Relaxed structures: Zr2V3Pt

Films of Zr2V3Pt with (10-10) faces were cut to different thicknesses. Each has the bulk's composition, and bare surfaces. Indices refer to the conventional cell of the ordered crystal (P63/mmc). The in-plane lattice was held at the bulk's, and all atoms relaxed.

The (10-10) surface of Zr2V3Pt (P63/mmc), 4.4 Å film, relaxed in r2SCAN:
12
Lattice="5.1219 0 0 0 8.7627 0 0 0 16.0337" pbc="T T F"
Zr 0 0.585 6.617
Zr 0 3.796 6.617
V 2.561 2.191 6.783
V 1.173 6.572 7.492
V 3.949 6.572 7.492
Pt 2.561 0 8.017
Pt 2.561 4.381 8.017
V 1.173 2.191 8.542
V 3.949 2.191 8.542
V 2.561 6.572 9.251
Zr 0 4.967 9.417
Zr 0 8.178 9.417

The (10-10) surface of Zr2V3Pt (P63/mmc), 4.4 Å film, relaxed in PBEsol:
12
Lattice="5.0693 0 0 0 8.7193 0 0 0 16.0337" pbc="T T F"
Zr 0 0.569 6.623
Zr 0 3.791 6.623
V 2.535 2.18 6.772
V 1.153 6.539 7.515
V 3.916 6.539 7.515
Pt 2.535 0 8.017
Pt 2.535 4.36 8.017
V 1.153 2.18 8.518
V 3.916 2.18 8.518
V 2.535 6.539 9.262
Zr 0 4.929 9.411
Zr 0 8.15 9.411

The (10-10) surface of Zr2V3Pt (P63/mmc), 8.8 Å film, relaxed in r2SCAN:
24
Lattice="5.1219 0 0 0 8.7627 0 0 0 20.4239" pbc="T T F"
Zr 0 0.596 6.614
Zr 0 3.786 6.614
V 2.561 2.191 6.818
V 1.176 6.572 7.348
V 3.946 6.572 7.348
Pt 2.561 4.426 7.907
Pt 2.561 8.718 7.907
V 1.198 2.191 8.739
V 3.923 2.191 8.739
Zr 0 4.936 9.494
V 2.561 6.572 9.523
Zr 0 8.208 9.494
Zr 2.561 0.555 10.93
V 0 2.191 10.901
Zr 2.561 3.827 10.93
V 1.363 6.572 11.685
V 3.759 6.572 11.685
Pt 0 0.045 12.517
Pt 0 4.337 12.517
V 1.385 2.191 13.076
V 3.737 2.191 13.076
V 0 6.572 13.606
Zr 2.561 4.977 13.81
Zr 2.561 8.167 13.81

The (10-10) surface of Zr2V3Pt (P63/mmc), 8.8 Å film, relaxed in PBEsol:
24
Lattice="5.0693 0 0 0 8.7193 0 0 0 20.4239" pbc="T T F"
Zr 0 0.597 6.658
Zr 0 3.763 6.658
V 2.535 2.18 6.825
V 1.155 6.539 7.365
V 3.914 6.539 7.365
Pt 2.535 4.397 7.937
Pt 2.535 8.681 7.937
V 1.197 2.18 8.776
V 3.872 2.18 8.776
Zr 0 4.909 9.501
V 2.535 6.539 9.535
Zr 0 8.17 9.501
Zr 2.535 0.549 10.923
V 0 2.18 10.889
Zr 2.535 3.81 10.923
V 1.338 6.539 11.648
V 3.731 6.539 11.648
Pt 0 0.038 12.487
Pt 0 4.322 12.487
V 1.38 2.18 13.059
V 3.69 2.18 13.059
V 0 6.539 13.599
Zr 2.535 4.957 13.766
Zr 2.535 8.122 13.766

The (10-10) surface of Zr2V3Pt (P63/mmc), 13.2 Å film, relaxed in r2SCAN:
36
Lattice="5.1219 0 0 0 8.7627 0 0 0 24.8142" pbc="T T F"
Zr 0 0.604 6.587
Zr 0 3.777 6.587
V 2.561 2.191 6.799
V 1.182 6.572 7.309
V 3.94 6.572 7.309
Pt 2.561 4.433 7.886
Pt 2.561 8.711 7.886
V 1.2 2.191 8.724
V 3.922 2.191 8.724
Zr 0 4.943 9.455
V 2.561 6.572 9.527
Zr 0 8.201 9.455
Zr 2.561 0.515 10.923
V 0 2.191 10.875
Zr 2.561 3.866 10.923
V 1.335 6.572 11.657
V 3.786 6.572 11.657
Pt 0 0 12.407
Pt 0 4.381 12.407
V 1.335 2.191 13.158
V 3.786 2.191 13.158
Zr 2.561 4.896 13.892
V 0 6.572 13.939
Zr 2.561 8.248 13.892
V 2.561 2.191 15.287
Zr 0 0.562 15.36
Zr 0 3.819 15.36
V 1.2 6.572 16.09
V 3.922 6.572 16.09
Pt 2.561 0.052 16.928
Pt 2.561 4.33 16.928
V 1.182 2.191 17.505
V 3.94 2.191 17.505
V 2.561 6.572 18.015
Zr 0 4.986 18.227
Zr 0 8.159 18.227

The (10-10) surface of Zr2V3Pt (P63/mmc), 13.2 Å film, relaxed in PBEsol:
36
Lattice="5.0693 0 0 0 8.7193 0 0 0 24.8142" pbc="T T F"
Zr 0 0.603 6.649
Zr 0 3.757 6.649
V 2.535 2.18 6.83
V 1.159 6.539 7.352
V 3.91 6.539 7.352
Pt 2.535 4.405 7.937
Pt 2.535 8.674 7.937
V 1.195 2.18 8.776
V 3.874 2.18 8.776
Zr 0 4.913 9.487
Zr 0 8.165 9.487
V 2.535 6.539 9.552
Zr 2.535 0.511 10.94
V 0 2.18 10.89
Zr 2.535 3.849 10.94
V 1.319 6.539 11.658
V 3.75 6.539 11.658
Pt 0 0 12.407
Pt 0 4.36 12.407
V 1.319 2.18 13.156
V 3.75 2.18 13.156
Zr 2.535 4.871 13.874
V 0 6.539 13.924
Zr 2.535 8.208 13.874
Zr 0 0.554 15.327
V 2.535 2.18 15.262
Zr 0 3.806 15.327
V 1.195 6.539 16.038
V 3.874 6.539 16.038
Pt 2.535 0.045 16.877
Pt 2.535 4.314 16.877
V 1.159 2.18 17.462
V 3.91 2.18 17.462
V 2.535 6.539 17.984
Zr 0 4.962 18.165
Zr 0 8.116 18.165
